Relaxed structures: F-43m GaP(110) on Ia-3 Gd2O3(110)

4 cells of GaP(110) on 1 of Gd2O3(110), with [1-11] along [1-1-1]; the film is strained by −1.4% and −1.4% in the plane and +0.9% along its normal. The learned potential PET-MAD placed the film on the substrate, for up to three pairs of terminations. DFT then relaxed up to 6 Å on each side of the interface, with the rest of the substrate held and the rest of the film rigid, and the same atoms of each slab alone.

The strained slab of F-43m GaP(110) alone (40 Ga and 40 P atoms), relaxed in r2SCAN+rVV10:
80
Lattice="9.281 0 0 -3.0936 8.7502 0 0 0 32" pbc="T T F"
P 2.44 0.269 7.063
P -0.655 2.457 7.062
P 5.532 4.644 7.064
P 2.438 6.832 7.063
Ga 4.648 0.11 7.675
Ga 1.552 2.297 7.675
Ga -1.541 4.486 7.675
Ga 4.646 6.672 7.674
Ga 7.966 1.517 9.141
Ga 4.871 3.705 9.141
Ga 1.778 5.891 9.141
Ga -1.315 8.079 9.14
P 5.632 1.5 9.239
P 2.538 3.686 9.238
P -0.555 5.874 9.238
P 5.633 8.062 9.238
P 2.527 0.389 11.136
P -0.567 2.577 11.136
P 5.621 4.765 11.136
P 2.527 6.953 11.136
Ga 4.861 0.41 11.179
Ga 1.768 2.597 11.179
Ga -1.325 4.785 11.179
Ga 4.862 6.973 11.179
P 5.634 1.505 13.09
Ga 7.964 1.52 13.09
P 2.541 3.692 13.09
Ga 4.87 3.707 13.09
P -0.553 5.88 13.09
Ga 1.776 5.895 13.09
Ga -1.317 8.082 13.09
P 5.634 8.067 13.09
P 2.541 0.411 15.029
Ga 4.87 0.426 15.029
P -0.553 2.598 15.029
Ga 1.776 2.613 15.029
Ga -1.317 4.801 15.029
P 5.634 4.786 15.029
P 2.541 6.973 15.029
Ga 4.87 6.988 15.029
P 5.634 1.505 16.968
Ga 7.964 1.52 16.968
P 2.541 3.692 16.968
Ga 4.87 3.707 16.968
P -0.553 5.88 16.968
Ga 1.776 5.895 16.968
Ga -1.317 8.082 16.968
P 5.634 8.067 16.968
P 2.541 0.411 18.907
Ga 4.87 0.426 18.907
P -0.553 2.598 18.907
Ga 1.776 2.613 18.907
Ga -1.317 4.801 18.907
P 5.634 4.786 18.907
P 2.541 6.973 18.907
Ga 4.87 6.988 18.907
Ga 7.954 1.503 20.817
Ga 4.861 3.691 20.817
Ga 1.767 5.878 20.817
Ga -1.327 8.066 20.817
P 5.62 1.484 20.86
P 2.526 3.671 20.86
P -0.568 5.859 20.86
P 5.62 8.046 20.86
P 2.541 0.407 22.755
P -0.553 2.595 22.755
P 5.634 4.783 22.755
P 2.541 6.97 22.755
Ga 4.874 0.425 22.858
Ga 1.781 2.612 22.858
Ga -1.313 4.8 22.858
Ga 4.874 6.988 22.858
Ga 7.744 1.207 24.322
Ga 4.65 3.394 24.322
Ga 1.557 5.582 24.322
Ga -1.537 7.769 24.322
P 5.536 1.365 24.938
P 2.442 3.553 24.938
P -0.652 5.74 24.938
P 5.536 7.928 24.938

The interface (40 Ga, 40 Gd, 60 O and 40 P atoms), relaxed in r2SCAN+rVV10:
180
Lattice="9.281 0 0 -3.0936 8.7502 0 0 0 50.4" pbc="T T F"
O 5.227 0.868 6.862
Gd 1.771 5.185 6.934
O 5.501 8.121 6.902
O 3.972 5.198 6.98
Gd 4.447 2.975 7.129
O -0.416 5.6 7.092
Gd -1.784 7.336 7.133
O 2.098 3.131 7.206
Gd 7.387 1.198 7.285
O 6.569 3.303 7.268
Gd 4.451 6.703 8.481
O -0.764 8.646 8.461
O 2.084 6.516 8.603
Gd -1.507 4.33 8.718
O -0.491 2.303 8.754
Gd 1.518 8.736 8.782
O 6.686 6.398 8.889
O 6.862 0.111 9.127
Gd 1.705 2.024 9.062
O 4.056 2.179 9.129
O 6.68 3.291 10.525
O 4.108 5.671 10.503
Gd -1.333 7.495 10.485
O -0.475 5.331 10.614
Gd 7.919 1.392 10.691
Gd 1.743 5.739 10.7
O 2.074 3.516 10.762
O 0.834 7.917 10.847
O 0.865 0.794 10.863
Gd 4.456 3.443 10.921
O 3.95 8.743 12.211
Gd 7.54 4.512 12.293
O -2.355 6.801 12.306
O 3.833 1.873 12.436
Gd 1.547 2.188 12.53
Gd 4.641 6.563 12.53
O -0.739 2.502 12.625
O 5.331 4.383 12.85
O 2.355 6.324 12.755
Gd 1.741 8.613 12.768
Gd 7.928 0.957 14.187
O 2.238 3.554 14.259
O -0.856 5.189 14.272
O 1.01 0.875 14.353
Gd 4.447 3.007 14.425
Gd -1.741 7.382 14.425
O 0.489 7.807 14.497
O 5.699 1.107 14.591
O 5.177 7.485 14.578
Gd 1.353 5.606 14.663
O 5.448 4.3 16
O 8.271 2.14 16.095
Gd 1.353 2.325 16.082
O 2.605 6.7 16.225
Gd 4.641 0 16.32
Gd -1.547 4.375 16.32
O 3.582 2.05 16.414
O -2.083 6.61 16.544
O 0.739 4.45 16.639
Gd 4.835 6.426 16.557
Gd 4.835 3.144 17.976
O 0.489 7.643 18.048
O 5.699 0.943 18.142
O 1.01 1.265 18.061
Gd 7.928 1.368 18.214
Gd 1.741 5.743 18.214
O 5.177 7.875 18.286
O 7.043 3.562 18.367
O 3.95 5.196 18.38
Gd -1.741 7.794 18.451
O 0.831 4.343 19.768
Gd 4.45 0.137 19.878
O 3.843 2.422 19.905
O 6.923 6.253 20.034
Gd 1.543 2.162 20.127
Gd 4.646 6.57 20.105
O 2.371 6.88 20.154
Gd -1.353 4.235 20.337
O 8.512 1.928 20.357
O -0.873 8.726 20.391
Gd 1.77 5.33 21.716
O 5.356 0.865 21.876
O 4.159 5.234 21.9
O 5.321 7.909 21.936
Gd 4.444 3 22.039
Gd -1.74 7.41 22.032
O 2.167 3.123 22.135
O 6.681 3.485 22.151
O -0.489 5.52 22.161
Gd 7.582 1.253 22.325
O 2.399 0.158 23.236
O 2.203 6.719 23.3
O -0.321 2.542 23.501
Gd 4.383 6.688 23.646
Gd -1.482 4.372 23.791
Gd 1.488 8.676 23.809
Gd 1.748 2.015 24.034
O 6.86 0.05 24.313
O 4.034 2.198 24.271
O 6.656 6.349 24.254
P 3.475 4.965 25.905
Ga -2.057 7.062 25.948
P 0.288 7.068 25.949
P 0.381 0.516 26.048
Ga 7.372 0.669 26.024
Ga 4.39 2.833 26.029
P 6.67 2.869 26.019
Ga 1.289 5.119 26.497
P 3.452 1.607 27.873
P 6.5 5.971 27.928
Ga 1.058 8.125 27.943
P 3.399 8.176 27.879
Ga 1.12 1.504 27.989
P 0.332 3.721 28.037
Ga 7.269 3.788 28.028
Ga 4.175 5.971 27.954
P 0.316 0.487 29.927
Ga 7.256 0.46 29.864
Ga 4.179 2.653 29.871
P 6.509 2.669 29.925
Ga 1.11 4.874 29.941
P 3.431 4.872 29.893
Ga -2.023 7.04 29.882
P 0.315 7.065 29.901
Ga 1.086 1.574 31.838
P 3.417 1.587 31.838
P 0.324 3.775 31.838
Ga 7.273 3.761 31.838
Ga 4.18 5.949 31.838
P 6.511 5.962 31.838
Ga 1.086 8.136 31.838
P 3.417 8.15 31.838
P 0.324 0.494 33.777
Ga 7.273 0.48 33.777
Ga 4.18 2.668 33.777
P 6.511 2.681 33.777
Ga 1.086 4.855 33.777
P 3.417 4.869 33.777
Ga -2.007 7.043 33.777
P 0.324 7.056 33.777
Ga 1.086 1.574 35.716
P 3.417 1.587 35.716
P 0.324 3.775 35.716
Ga 7.273 3.761 35.716
Ga 4.18 5.949 35.716
P 6.511 5.962 35.716
Ga 1.086 8.136 35.716
P 3.417 8.15 35.716
P 0.324 0.494 37.655
Ga 7.273 0.48 37.655
Ga 4.18 2.668 37.655
P 6.511 2.681 37.655
Ga 1.086 4.855 37.655
P 3.417 4.869 37.655
Ga -2.007 7.043 37.655
P 0.324 7.056 37.655
Ga 1.098 1.588 39.565
P 3.432 1.608 39.608
P 0.339 3.796 39.608
Ga 7.286 3.776 39.565
Ga 4.192 5.963 39.565
P 6.526 5.983 39.608
Ga 1.098 8.151 39.565
P 3.432 8.171 39.608
P 0.327 0.495 41.503
P 6.514 2.682 41.503
P 3.421 4.87 41.503
P 0.327 7.057 41.503
Ga 7.276 0.476 41.606
Ga 4.182 2.664 41.606
Ga 1.088 4.851 41.606
Ga -2.005 7.039 41.606
Ga 1.308 1.885 43.07
Ga 7.495 4.073 43.07
Ga 4.401 6.26 43.07
Ga 1.308 8.448 43.07
P 3.516 1.727 43.685
P 0.423 3.915 43.685
P 6.61 6.102 43.685
P 3.516 8.29 43.685
